Relaxed point defects in K2ZnSnTe4 (I-42m)

Each is one defect in a periodic cell, named by the atoms that it adds and removes. Nearby atoms may have rearranged, and its site needn't be the most stable one. Unless it was free, the lattice is the bulk crystal's, which may come from another functional.

Te in place of one K atom (K11Sn6Te25Zn6, charge -3), relaxed in r2SCAN+rVV10:
48
Lattice="-8.5682 8.5682 0 8.5682 8.5682 0 4.2841 4.2841 -10.6457" pbc="T T T"
Te 4.437 8.594 -10.637
Zn 12.684 12.891 -10.643
Te 5.538 6.157 -9.25
Te 5.759 14.302 -9.004
Te -1.502 10.053 -8.88
Te 2.806 19.939 -8.854
Te 1.349 7.05 -8.804
Te 2.639 11.508 -8.821
Te 1.499 15.669 -8.815
Te 7.272 10.061 -8.632
K 4.19 8.696 -7.303
Sn -3.984 12.875 -7.176
Zn -0.032 8.583 -7.052
K -0.116 12.938 -7.135
Sn 4.242 12.94 -7.122
K 4.386 17.146 -7.08
K 8.616 12.888 -6.99
Zn 0.119 17.106 -7.046
Te 1.509 10.219 -5.631
Te -1.495 15.638 -5.392
Te 2.896 5.694 -5.341
Te 5.703 11.423 -5.297
Te 2.802 14.418 -5.257
Te 1.554 18.586 -5.3
Te -1.361 7.104 -5.248
Te -2.606 11.235 -5.205
K 4.179 8.531 -3.691
Zn -4.138 12.795 -3.659
K -4.173 8.578 -3.552
K 0.038 12.799 -3.562
Zn 4.194 12.851 -3.556
Sn 0.371 8.57 -3.475
Sn -0.004 17.071 -3.546
K -0.034 4.146 -3.383
Te -5.582 11.371 -1.953
Te -2.886 5.784 -1.931
Te 6.937 9.912 -1.851
Te -2.772 14.343 -1.905
Te -1.429 10.006 -1.751
Te 2.776 11.34 -1.775
Te 1.439 15.671 -1.648
Te 1.262 6.603 -1.382
Sn -4.246 4.302 -0.02
Sn 4.285 4.332 -0.016
K 4.228 8.436 -0.005
Zn -0.119 8.465 -0.015
K -4.341 8.676 -0.031
K -0.074 12.843 -0.009

Te in place of one K atom (K11Sn6Te25Zn6, charge +2, atomic moments summing to 0.6 μB), relaxed in r2SCAN+rVV10:
48
Lattice="-8.5682 8.5682 0 8.5682 8.5682 0 4.2841 4.2841 -10.6457" pbc="T T T"
Zn 4.301 12.845 -10.593
Sn 8.324 17.21 -10.618
Te 3.612 8.1 -10.472
Te 5.49 5.982 -9.245
Te 5.858 14.371 -8.958
Te 1.454 7.135 -8.911
Te 7.075 10.012 -8.871
Te 11.312 11.355 -8.909
Te 1.459 15.654 -8.897
Te 2.875 11.481 -8.766
Te -1.548 10.185 -8.744
Sn 4.195 4.405 -7.198
Zn 8.545 8.544 -7.164
K 4.369 8.7 -7.089
K 8.536 12.753 -7.065
K 4.259 17.071 -7.115
Sn 4.434 12.942 -7
K 0.182 12.96 -7.025
Zn -0.124 8.9 -6.912
Te -2.796 11.493 -5.46
Te 1.527 18.577 -5.483
Te -1.368 7.136 -5.403
Te -1.471 15.607 -5.41
Te 2.738 5.776 -5.316
Te 1.572 10.115 -5.329
Te 5.843 11.352 -5.194
Te 2.994 14.345 -5.076
Sn 0.126 17.038 -3.67
Zn 4.228 4.29 -3.641
K 4.22 8.455 -3.599
K -4.16 8.694 -3.592
K 0.046 4.218 -3.47
Sn 0.095 8.553 -3.498
Zn 4.352 12.701 -3.466
K 0 12.817 -3.549
Te -2.8 14.314 -1.962
Te 2.804 2.808 -1.852
Te 7.032 9.821 -1.866
Te 2.76 11.317 -1.769
Te -1.431 10.017 -1.712
Te 1.545 15.62 -1.731
Te -2.646 5.624 -1.578
Te 1.377 6.966 -1.624
Sn 4.29 4.32 -0.068
Zn -0.11 16.944 -0.108
K 4.231 8.441 -0.043
K -4.25 8.617 -0.005
K -0.074 12.854 -0.017

Te in place of one K atom (K11Sn6Te25Zn6, charge -2, atomic moments summing to 0.6 μB), relaxed in r2SCAN+rVV10:
48
Lattice="-8.5682 8.5682 0 8.5682 8.5682 0 4.2841 4.2841 -10.6457" pbc="T T T"
Te 4.445 8.571 -10.633
Zn 4.147 12.757 -10.64
Te 5.57 6.103 -9.287
Te 5.747 14.294 -9.02
Te -1.489 10.062 -8.872
Te 1.351 7.039 -8.785
Te 11.4 11.4 -8.849
Te 2.655 11.481 -8.792
Te 1.522 15.67 -8.824
Te 7.29 10.059 -8.639
K 4.187 8.682 -7.279
Sn 4.423 4.43 -7.162
Zn -0.044 8.573 -7.057
Sn 4.262 12.932 -7.107
K -0.059 12.954 -7.131
K 4.372 17.131 -7.1
K 8.582 12.883 -6.987
Zn 0.134 17.103 -7.05
Te 1.49 10.169 -5.565
Te -1.49 15.639 -5.399
Te 2.821 5.733 -5.26
Te -1.4 7.105 -5.266
Te -2.692 11.361 -5.341
Te 5.714 11.4 -5.293
Te 1.56 18.594 -5.31
Te 2.817 14.396 -5.241
K 4.197 8.555 -3.67
K -4.161 8.584 -3.57
Zn -4.159 12.828 -3.632
K 0.031 12.8 -3.57
Sn 0.004 17.078 -3.563
Sn 0.303 8.531 -3.477
Zn 4.217 12.834 -3.55
K -0.043 4.126 -3.393
Te -2.862 5.759 -1.911
Te 6.951 9.916 -1.854
Te -5.549 11.352 -1.923
Te -2.763 14.359 -1.905
Te -1.425 10.01 -1.765
Te 2.778 11.336 -1.775
Te 1.454 15.66 -1.682
Te 1.263 6.622 -1.378
Zn 8.417 8.566 -0.054
Sn -4.247 4.289 -0.01
Sn 4.317 4.337 -0.008
K 4.238 8.454 -0.001
K -4.278 8.633 -0.042
K -0.045 12.851 -0.014

Te in place of one Zn atom (K12Sn6Te25Zn5, charge +2), relaxed in r2SCAN+rVV10:
48
Lattice="-8.5682 8.5682 0 8.5682 8.5682 0 4.2841 4.2841 -10.6457" pbc="T T T"
Sn 0.038 8.603 -10.599
Zn 4.261 12.821 -10.607
K 8.575 12.851 -10.608
K 4.282 17.137 -10.614
Te 5.743 5.759 -9.01
Te 7.065 10.023 -8.864
Te 5.765 14.324 -8.949
Te 1.451 15.645 -8.85
Te 1.479 7.091 -8.784
Te -1.489 10.063 -8.807
Te 2.831 11.38 -8.81
Te 11.199 11.227 -8.538
Zn 8.504 8.523 -7.209
Zn -0.034 8.557 -7.054
K 4.268 8.634 -7.068
K 0.072 12.837 -7.071
K 4.389 16.993 -7.054
Sn 4.295 4.3 -6.989
Sn 4.331 12.89 -7.039
K 8.407 12.957 -7.04
Te 10.115 10.12 -5.631
Te 7.045 7.047 -5.445
Te 1.481 10.051 -5.399
Te -1.464 7.097 -5.267
Te 2.819 5.797 -5.248
Te -2.772 11.392 -5.247
Te 5.772 11.366 -5.163
Te 2.806 14.33 -5.175
Sn 0.049 17.179 -3.836
K 0.099 4.357 -3.561
K -4.193 8.676 -3.57
Zn 4.282 4.284 -3.538
Sn 0.043 8.604 -3.506
K 4.174 8.557 -3.545
K -0.002 12.742 -3.549
Zn 4.255 12.815 -3.474
Te 1.621 15.557 -2.073
Te 7.007 10.14 -1.994
Te -2.756 14.369 -1.87
Te -2.8 5.762 -1.848
Te -5.762 11.37 -1.796
Te 1.478 7.097 -1.684
Te -1.462 10.048 -1.685
Te 2.81 11.366 -1.703
Te -0.079 16.984 -0.152
K -0.083 4.368 -0.009
K -4.192 8.497 -0.018
Sn -4.248 12.886 -0.039

Te in place of one Zn atom (K12Sn6Te25Zn5, charge +1, atomic moments summing to 0.6 μB), relaxed in r2SCAN+rVV10:
48
Lattice="-8.5682 8.5682 0 8.5682 8.5682 0 4.2841 4.2841 -10.6457" pbc="T T T"
Sn 0.033 8.604 -10.592
Zn 4.254 12.821 -10.605
K 8.624 12.832 -10.615
K 4.26 17.207 -10.619
Te 5.768 14.335 -8.974
Te 7.068 10.027 -8.891
Te 1.467 15.638 -8.88
Te 1.472 7.092 -8.768
Te -1.479 10.053 -8.774
Te 2.81 11.364 -8.835
Te -2.726 14.404 -8.711
Te 11.187 11.218 -8.496
Zn 8.519 8.518 -7.212
K 4.271 8.629 -7.056
K 0.072 12.824 -7.057
Sn 4.322 12.88 -7.069
K 8.418 12.95 -7.065
K 4.379 16.993 -7.074
Zn -0.03 8.547 -7.041
Sn -4.287 12.845 -6.981
Te 10.135 10.142 -5.735
Te 1.48 10.041 -5.385
Te -1.494 15.622 -5.446
Te -1.477 7.093 -5.26
Te 2.789 5.779 -5.239
Te -2.786 11.354 -5.233
Te 5.757 11.36 -5.188
Te 2.803 14.331 -5.215
Sn 8.645 8.653 -3.828
K 0.067 4.32 -3.565
K 4.172 8.523 -3.556
K -4.238 8.638 -3.572
K -0.036 12.736 -3.559
Zn 4.273 4.274 -3.547
Sn 0.037 8.595 -3.492
Zn 4.245 12.828 -3.499
Te 6.939 10.126 -2.017
Te 1.579 15.508 -2.044
Te -2.809 5.759 -1.853
Te -2.782 14.351 -1.898
Te -5.768 11.36 -1.813
Te 1.469 7.085 -1.664
Te -1.47 10.041 -1.672
Te 2.804 11.376 -1.711
Te -8.407 8.689 -0.23
Sn -4.253 12.875 -0.055
K -0.053 4.284 0.001
K -4.255 8.517 0

Te in place of one Sn atom (K12Sn5Te25Zn6, charge +2), relaxed in r2SCAN+rVV10:
48
Lattice="-8.5682 8.5682 0 8.5682 8.5682 0 4.2841 4.2841 -10.6457" pbc="T T T"
K 4.261 17.112 -10.633
Sn 8.56 8.586 -10.545
Zn 4.751 12.281 -10.295
Te 5.874 5.944 -9.455
Te 5.731 14.325 -9.017
Te 1.428 7.089 -8.851
Te 11.414 11.532 -8.854
Te -1.512 10.059 -8.836
Te 7.065 10.089 -8.79
Te 2.826 11.302 -8.812
Te 1.471 15.681 -8.753
K 4.302 8.469 -7.151
Zn -0.063 8.536 -7.136
Zn 8.502 8.535 -7.069
K -0.068 12.832 -7.099
Te -4.09 12.912 -7.121
Sn 4.311 12.885 -7.065
K 8.52 12.877 -7.098
K 4.295 17.2 -7.054
Te 1.501 10 -5.475
Te 10.005 10.041 -5.424
Te 7.023 7.026 -5.349
Te -1.504 7.061 -5.341
Te 5.74 11.373 -5.267
Te 2.779 14.338 -5.32
Te 2.871 5.641 -5.227
Te -2.693 11.196 -4.691
K -0.024 4.189 -3.555
Sn 0.019 8.586 -3.629
K 4.253 8.632 -3.582
Sn 8.545 8.557 -3.586
Zn 4.206 12.814 -3.576
K 0.159 12.947 -3.56
Zn -3.883 13.234 -3.638
K -4.494 8.454 -3.523
Te -1.672 10.264 -2.172
Te -2.842 5.767 -1.939
Te 1.48 7.042 -1.845
Te 7.005 10.042 -1.831
Te 2.763 11.377 -1.778
Te 1.404 15.657 -1.716
Te 5.792 5.848 -1.645
Te 2.618 2.635 -1.375
K -0.202 4.356 -0.052
Zn 8.481 8.623 -0.114
Sn -4.285 4.331 -0.031
K -4.093 8.486 -0.001
K 4.263 8.634 -0.013

Te in place of one Sn atom (K12Sn5Te25Zn6, charge +1, atomic moments summing to 0.6 μB), loosely relaxed in r2SCAN+rVV10:
48
Lattice="-8.5682 8.5682 0 8.5682 8.5682 0 4.2841 4.2841 -10.6457" pbc="T T T"
Sn 8.596 8.61 -10.53
Zn 4.686 12.378 -10.345
Te -2.71 14.406 -9.223
Te 5.763 14.339 -9.006
Te 2.831 19.954 -8.962
Te 1.468 7.082 -8.87
Te -1.481 10.048 -8.872
Te 7.074 10.086 -8.764
Te 2.82 11.325 -8.837
Te 1.473 15.672 -8.727
Zn -0.038 8.53 -7.158
Te 4.327 4.392 -7.12
K 4.296 8.454 -7.109
K -0.113 12.842 -7.105
Sn 4.322 12.886 -7.078
K 8.616 12.88 -7.09
K 4.323 17.23 -7.075
Zn 8.516 8.546 -7.039
Te 1.492 10.021 -5.492
Te -1.508 7.06 -5.394
Te 10.041 10.06 -5.413
Te 7.055 7.065 -5.316
Te 5.745 11.373 -5.268
Te 2.791 14.334 -5.32
Te 2.781 5.757 -5.055
Te -2.732 11.301 -4.828
Sn -0.006 8.594 -3.661
K -0.037 4.199 -3.551
K -4.448 8.482 -3.562
K 4.291 8.615 -3.555
Sn 8.581 8.581 -3.561
Zn 4.222 12.827 -3.577
K 0.124 12.96 -3.572
Zn 4.255 4.319 -3.391
Te -1.686 10.266 -2.233
Te -2.815 5.771 -1.93
Te 1.453 7.081 -1.839
Te 7.053 10.044 -1.778
Te 2.774 11.365 -1.79
Te 5.772 5.799 -1.729
Te 1.452 15.661 -1.717
Te 2.758 2.775 -1.584
Zn 8.535 8.592 -0.063
Sn -4.261 4.313 -0.045
K -0.081 4.313 -0.031
K -4.116 8.551 -0.038
K 4.299 8.577 -0.014
K -0.045 12.798 -0.027

K in place of one Te atom (K13Sn6Te23Zn6, charge +1), relaxed in r2SCAN+rVV10:
48
Lattice="-8.5682 8.5682 0 8.5682 8.5682 0 4.2841 4.2841 -10.6457" pbc="T T T"
Sn 0.109 8.675 -10.631
Sn 8.681 8.685 -10.592
Zn 4.333 12.905 -10.559
K 8.538 12.894 -10.541
K 4.327 17.107 -10.54
K -3.053 14.059 -10.182
Te 5.839 14.41 -8.893
Te 1.563 7.175 -8.79
Te 7.049 9.983 -8.78
Te -1.397 10.139 -8.802
Te 1.402 15.62 -8.772
Te 11.4 11.401 -8.691
Te 2.887 11.45 -8.731
Sn 4.607 4.625 -7.127
Zn 8.524 8.539 -7.053
K 4.352 17.165 -7.051
Zn 0.052 8.632 -7.049
K 4.279 8.611 -6.96
K 0.054 12.841 -6.955
K 8.595 12.924 -7.047
Sn 4.408 12.97 -6.993
Te 10.078 10.08 -5.484
Te 1.543 10.106 -5.356
Te 2.792 5.802 -5.264
Te 7.071 7.075 -5.276
Te -1.413 7.161 -5.294
Te -2.773 11.377 -5.264
Te 5.812 11.415 -5.192
Te 2.844 14.379 -5.204
Zn 4.261 4.272 -3.718
Sn 0.078 17.205 -3.605
K 0.098 4.316 -3.549
Sn 0.082 8.643 -3.494
K 4.243 8.613 -3.495
K -4.247 8.68 -3.549
K 0.053 12.806 -3.496
Zn 4.234 12.811 -3.515
Te -2.773 5.796 -1.947
Te -2.718 14.412 -1.857
Te 2.935 2.946 -1.794
Te 7.102 10.006 -1.714
Te 2.842 11.41 -1.673
Te 1.445 15.665 -1.706
Te 1.525 7.169 -1.638
Te -1.396 10.097 -1.649
Zn 7.577 7.577 -0.594
K -0.125 4.624 -0.033
K -3.937 8.443 -0.036

K in place of one Te atom (K13Sn6Te23Zn6, charge +3), loosely relaxed in r2SCAN+rVV10:
48
Lattice="-8.5682 8.5682 0 8.5682 8.5682 0 4.2841 4.2841 -10.6457" pbc="T T T"
Sn 8.677 8.677 -10.581
Zn 4.34 12.91 -10.643
K 8.497 12.943 -10.619
K 4.376 17.068 -10.611
K 5.392 5.405 -9.635
Te 5.843 14.411 -8.986
Te 11.231 11.241 -8.896
Te 1.592 7.175 -8.83
Te 7.044 9.997 -8.791
Te -1.403 10.164 -8.836
Te 2.899 11.474 -8.826
Te 1.414 15.609 -8.782
Zn 8.455 8.462 -7.155
Zn 0.056 8.63 -7.091
Sn 4.416 12.974 -7.074
K 8.466 13.014 -7.127
K 4.434 17.026 -7.123
K 4.265 8.722 -6.985
K 0.145 12.825 -6.973
Sn -4.999 12.102 -6.449
Te 10.102 10.109 -5.614
Te 1.546 10.111 -5.399
Te -1.403 7.165 -5.342
Te 5.831 11.441 -5.257
Te 2.877 14.402 -5.274
Te 2.84 5.844 -5.217
Te -2.727 11.374 -5.154
Te -1.37 15.761 -5.181
K 0.06 4.366 -3.57
K -4.223 8.613 -3.556
Sn 0.087 8.652 -3.552
Zn 4.287 12.862 -3.561
Zn 4.323 4.343 -3.509
K 4.35 8.747 -3.49
K 0.199 12.917 -3.484
Sn 0.194 17.317 -3.475
Te -2.744 5.827 -1.962
Te -1.381 10.138 -1.752
Te -2.677 14.45 -1.825
Te 2.906 2.911 -1.744
Te 1.557 7.181 -1.742
Te 2.883 11.452 -1.727
Te 7.186 10.121 -1.622
Te 1.549 15.767 -1.585
Zn 7.664 7.685 -0.698
K -0.063 4.655 -0.084
K -3.911 8.516 -0.083
Sn -4.152 4.418 -0.017

K in place of one Te atom (K13Sn6Te23Zn6, charge -1), relaxed in r2SCAN+rVV10:
48
Lattice="-8.5682 8.5682 0 8.5682 8.5682 0 4.2841 4.2841 -10.6457" pbc="T T T"
Sn 0.097 8.643 -10.613
Zn 4.308 12.886 -10.569
K 8.609 12.869 -10.596
K 4.298 17.132 -10.597
K 6.395 6.45 -9.293
Te 5.826 14.391 -8.915
Te 6.96 9.969 -8.815
Te -1.435 10.104 -8.763
Te 2.847 11.423 -8.772
Te 1.346 15.531 -8.794
Te 2.715 19.815 -8.801
Te 1.546 7.132 -8.726
Sn -4.078 13.051 -7.289
Zn 8.516 8.549 -7.078
K 8.541 12.848 -7.078
K 4.271 17.107 -7.078
Zn 0.009 8.588 -7.04
Sn 4.358 12.955 -7.001
K 4.183 8.673 -6.934
K 0.084 12.753 -6.932
Te 10.07 10.088 -5.572
Te 6.966 6.983 -5.478
Te 2.777 5.737 -5.345
Te -1.474 7.096 -5.292
Te 1.501 10.077 -5.325
Te -2.835 11.343 -5.334
Te 5.773 11.384 -5.191
Te 2.81 14.356 -5.157
Zn 4.32 4.325 -3.698
K 0.128 4.234 -3.566
K -4.332 8.713 -3.567
Sn 0.033 17.154 -3.611
Sn 0.033 8.58 -3.478
K 4.249 8.617 -3.502
K 0.028 12.796 -3.506
Zn 4.219 12.783 -3.499
Te 5.919 5.93 -2.116
Te -2.786 5.789 -1.976
Te 2.937 2.946 -1.802
Te 2.816 11.366 -1.679
Te 1.512 7.122 -1.611
Te -1.444 10.074 -1.64
Te 7.153 10.108 -1.573
Te 1.556 15.625 -1.62
Zn -0.67 16.418 -0.45
K -0.197 4.552 -0.084
K -4.042 8.388 -0.093
Sn 4.516 4.523 -0.038

K in place of one Te atom (K13Sn6Te23Zn6, charge +2, atomic moments summing to 0.6 μB), relaxed in r2SCAN+rVV10:
48
Lattice="-8.5682 8.5682 0 8.5682 8.5682 0 4.2841 4.2841 -10.6457" pbc="T T T"
Sn 0.11 8.678 -10.638
Zn 4.332 12.913 -10.591
K 8.517 12.9 -10.566
K 4.34 17.086 -10.565
Sn 0.104 17.236 -10.584
K 5.499 5.521 -10.038
Te 5.843 14.408 -8.927
Te 1.58 7.18 -8.798
Te 7.053 9.977 -8.773
Te -1.396 10.154 -8.808
Te 2.895 11.47 -8.772
Te 1.408 15.619 -8.768
Te 11.326 11.327 -8.739
Zn 0.064 8.644 -7.061
K 8.54 12.935 -7.057
K 4.361 17.11 -7.06
Zn 8.529 8.534 -7.043
K 4.282 8.683 -6.962
Sn -4.217 12.899 -6.999
K 0.116 12.85 -6.957
Sn 4.412 12.977 -7.018
Te 10.081 10.083 -5.467
Te 1.552 10.119 -5.368
Te 7.078 7.078 -5.254
Te -1.399 7.159 -5.32
Te 2.813 5.828 -5.236
Te -2.737 11.375 -5.211
Te 5.815 11.42 -5.214
Te 2.853 14.385 -5.221
Zn 4.294 4.305 -3.645
Sn 0.086 17.217 -3.583
K 0.054 4.307 -3.548
K -4.265 8.627 -3.547
Sn 0.085 8.651 -3.527
K 4.284 8.669 -3.489
K 0.116 12.848 -3.484
Zn 4.245 12.818 -3.528
Te -2.773 5.8 -1.948
Te 2.927 2.935 -1.801
Te -2.717 14.403 -1.842
Te 1.535 7.17 -1.696
Te 7.116 10.024 -1.681
Te -1.398 10.112 -1.707
Te 2.85 11.416 -1.683
Te 1.459 15.694 -1.663
Zn 7.594 7.599 -0.635
K -0.109 4.651 -0.056
K -3.922 8.468 -0.057

K in place of one Zn atom (K13Sn6Te24Zn5, charge -1), relaxed in r2SCAN+rVV10:
48
Lattice="-8.5682 8.5682 0 8.5682 8.5682 0 4.2841 4.2841 -10.6457" pbc="T T T"
Sn 0.033 8.594 -10.642
Te 5.774 14.349 -9.041
Te 2.776 11.354 -8.942
Te 1.469 7.091 -8.786
Te -1.472 10.023 -8.785
Te 7.099 10.046 -8.844
Te 1.49 15.661 -8.839
Te -2.619 14.503 -8.567
Te 2.633 19.75 -8.481
Sn 4.303 12.872 -7.16
Zn -0.024 8.539 -7.069
K 4.292 8.627 -7.079
Sn -4.26 12.856 -7.068
K 0.062 12.851 -7.07
K 8.496 12.875 -7.067
K 4.308 17.049 -7.063
Zn -0.024 17.104 -7.08
Te 7.076 7.077 -5.365
Te 1.487 10.046 -5.41
Te 1.462 18.578 -5.393
Te -1.472 7.082 -5.289
Te 5.751 11.392 -5.299
Te 2.821 14.317 -5.294
Te 2.811 5.763 -5.25
Te -2.8 11.368 -5.232
K 0.066 4.296 -3.582
K 4.244 8.547 -3.592
K -4.276 8.617 -3.574
K -0.012 12.806 -3.586
Zn 4.262 12.828 -3.587
Zn 4.278 4.28 -3.543
Sn 0.035 8.598 -3.523
Sn -0.005 17.121 -3.549
Te 6.875 10.266 -2.148
Te 1.68 15.446 -2.098
Te -2.799 5.757 -1.885
Te 5.8 5.799 -1.873
Te -5.744 11.389 -1.775
Te 2.813 11.384 -1.788
Te 1.477 7.094 -1.695
Te -1.476 10.051 -1.71
K -0.018 4.212 0
K -4.368 8.541 -0.002
Zn -0.036 8.548 0
K 4.36 8.582 -0.008
K 8.519 8.573 -0.018
Sn -4.23 12.895 -0.008
K 0.017 12.939 -0.007

K in place of one Sn atom (K13Sn5Te24Zn6, charge -3), relaxed in r2SCAN+rVV10:
48
Lattice="-8.5682 8.5682 0 8.5682 8.5682 0 4.2841 4.2841 -10.6457" pbc="T T T"
Sn 0.04 8.586 -10.567
Zn 4.236 4.261 -10.496
Zn 4.257 12.824 -10.535
Te 5.887 5.902 -9.272
Te 11.167 11.174 -9.217
Te 7.077 10.021 -8.883
Te 5.79 14.349 -8.873
Te 1.459 15.646 -8.876
Te 1.48 7.076 -8.713
Te -1.48 10.04 -8.737
Te 2.784 11.339 -8.748
Zn 8.526 8.527 -7.18
K 4.336 8.408 -7.103
K -4.299 12.792 -7.132
K 8.66 12.835 -7.098
K -0.151 12.891 -7.103
K 4.283 17.218 -7.102
Zn -0.026 8.542 -7.013
Sn 4.325 12.871 -7.029
Te 1.479 18.606 -5.529
Te 1.499 10.075 -5.398
Te -1.473 15.661 -5.363
Te -1.486 7.08 -5.26
Te 5.766 11.381 -5.188
Te 2.817 14.33 -5.219
Te 2.62 5.976 -5.098
Te -2.588 11.172 -5.053
Zn 4.29 4.297 -3.817
Sn 0.045 17.174 -3.582
K 0.071 4.314 -3.544
K -4.267 8.621 -3.541
Sn 0.04 8.61 -3.483
K 4.219 8.565 -3.543
K 0.001 12.792 -3.539
Zn 4.254 12.838 -3.49
Te 5.76 5.759 -2.071
Te 2.875 2.88 -1.985
Te -2.802 5.766 -1.834
Te 7.075 10.05 -1.806
Te 1.468 15.652 -1.775
Te 2.803 11.378 -1.73
Te 1.434 7.118 -1.564
Te -1.449 10.001 -1.56
Sn -4.225 12.906 -0.135
K -0.004 4.247 -0.028
K 4.311 8.542 -0.025
K -4.336 8.569 -0.03
K -0.028 12.875 -0.022

K in place of one Sn atom (K13Sn5Te24Zn6, charge -2, atomic moments summing to 0.6 μB), relaxed in r2SCAN+rVV10:
48
Lattice="-8.5682 8.5682 0 8.5682 8.5682 0 4.2841 4.2841 -10.6457" pbc="T T T"
Sn 0.028 8.595 -10.574
Zn 4.257 12.822 -10.531
Te 5.896 5.918 -9.409
Te 11.194 11.219 -9.372
Te 5.789 14.346 -8.868
Te 7.077 10.038 -8.832
Te 1.469 15.642 -8.825
Te 1.476 7.083 -8.732
Te -1.484 10.04 -8.727
Te 2.783 11.339 -8.746
K -4.257 12.811 -7.22
K 4.309 8.438 -7.093
Zn 8.525 8.53 -7.14
K -0.109 12.864 -7.085
K 8.649 12.852 -7.089
K 4.29 17.201 -7.085
Zn -0.022 8.537 -7.004
Sn 4.32 12.872 -7.029
Te 1.486 18.619 -5.508
Te 1.495 10.063 -5.381
Te -1.495 15.635 -5.378
Te -1.485 7.08 -5.252
Te 5.766 11.381 -5.201
Te 2.816 14.329 -5.22
Te 2.663 5.928 -5.087
Te -2.614 11.21 -5.044
Zn -4.279 12.856 -3.821
Sn 0.029 17.161 -3.622
K 0.068 4.323 -3.538
K 4.221 8.544 -3.531
K -4.256 8.626 -3.531
Sn 0.032 8.606 -3.468
K -0.007 12.796 -3.525
Zn 4.259 12.834 -3.496
Te 2.86 2.865 -1.883
Te 7.066 10.055 -1.855
Te -2.829 14.303 -1.917
Te -2.806 5.766 -1.837
Te 1.475 15.646 -1.829
Te 2.808 11.382 -1.736
Te 1.437 7.114 -1.564
Te -1.451 10.004 -1.555
K -0.068 4.316 -0.017
K -4.269 8.501 -0.013
K 4.248 8.601 -0.016
Zn 8.54 8.567 -0.019
K 0.028 12.826 -0.006
Sn -4.262 12.869 -0.03

Zn in place of one Te atom (K12Sn6Te23Zn7, charge +2), loosely relaxed in r2SCAN+rVV10:
48
Lattice="-8.5682 8.5682 0 8.5682 8.5682 0 4.2841 4.2841 -10.6457" pbc="T T T"
Sn 0.108 8.667 -10.638
K 4.301 8.785 -10.633
K 0.223 12.874 -10.632
Zn 4.307 12.874 -10.599
Sn 0.08 17.213 -10.609
K 8.433 12.887 -10.544
K 4.326 16.993 -10.539
Zn -3.796 13.312 -10.13
Te 5.802 14.361 -8.896
Te 1.533 7.154 -8.795
Te -1.405 10.09 -8.794
Te 2.865 11.436 -8.792
Te 7.095 9.981 -8.742
Te 1.407 15.663 -8.734
Te 2.608 19.729 -8.65
Sn -4.119 13.008 -7.508
K 8.525 12.927 -7.054
K 4.369 17.085 -7.053
Zn 0.037 8.594 -7.047
Zn 8.568 8.577 -6.967
K 4.34 8.682 -7.013
K 0.116 12.909 -7.009
Sn 4.363 12.925 -7.004
Te 2.935 5.818 -5.552
Te -2.75 11.496 -5.541
Te 1.535 10.101 -5.397
Te 1.569 18.699 -5.381
Te -1.416 7.148 -5.294
Te 5.828 11.413 -5.194
Te 2.844 14.394 -5.204
Te -1.376 15.759 -5.054
Zn 4.101 4.102 -3.923
K 0.106 4.408 -3.574
K -4.149 8.682 -3.575
Sn 0.09 8.647 -3.522
K 4.247 8.637 -3.512
K 0.08 12.802 -3.514
Zn 4.293 12.87 -3.509
Sn 0.2 17.318 -3.383
Te 2.918 2.925 -1.859
Te -2.745 5.825 -1.893
Te -2.776 14.353 -1.941
Te 1.527 7.146 -1.691
Te -1.414 10.095 -1.703
Te 2.86 11.429 -1.723
Te 7.258 10.006 -1.306
Te 1.461 15.807 -1.303
Zn -1.224 15.894 -0.57

Zn in place of one Te atom (K12Sn6Te23Zn7, charge +1, atomic moments summing to 0.6 μB), loosely relaxed in r2SCAN+rVV10:
48
Lattice="-8.5682 8.5682 0 8.5682 8.5682 0 4.2841 4.2841 -10.6457" pbc="T T T"
Sn 0.113 8.674 -10.593
Sn 8.661 8.661 -10.641
K 4.291 8.762 -10.618
K 0.2 12.862 -10.621
Zn 4.308 12.874 -10.59
K 8.472 12.909 -10.534
K 4.343 17.025 -10.537
Zn -3.818 13.274 -10.187
Te 5.8 14.364 -8.891
Te 7.086 9.988 -8.778
Te 2.864 11.437 -8.78
Te 1.398 15.661 -8.759
Te 1.524 7.168 -8.725
Te -1.404 10.086 -8.734
Te 2.619 19.738 -8.711
Sn -4.109 13.007 -7.536
K 4.351 17.088 -7.056
Zn 0.043 8.61 -7.02
Zn 8.572 8.596 -6.975
K 4.366 8.658 -6.994
K 0.095 12.924 -6.993
Sn 4.361 12.929 -6.991
K 8.528 12.915 -7.049
Te 2.918 5.794 -5.557
Te -2.764 11.479 -5.541
Te 1.608 18.741 -5.498
Te 1.555 10.115 -5.354
Te -1.417 7.144 -5.26
Te 5.827 11.421 -5.179
Te 2.851 14.399 -5.184
Te -1.418 15.712 -5.18
Zn 4.075 4.076 -3.929
K 0.103 4.36 -3.563
K -4.195 8.684 -3.568
Sn 0.099 8.647 -3.503
K 4.28 8.642 -3.501
K 0.081 12.837 -3.504
Zn 4.304 12.878 -3.483
Sn 8.755 8.758 -3.425
Te -2.766 14.363 -1.994
Te 2.907 2.909 -1.861
Te -2.738 5.832 -1.872
Te 1.536 7.143 -1.669
Te -1.411 10.099 -1.686
Te 2.873 11.434 -1.7
Te 1.507 15.733 -1.287
Te 7.186 10.046 -1.247
Zn -1.197 15.913 -0.641
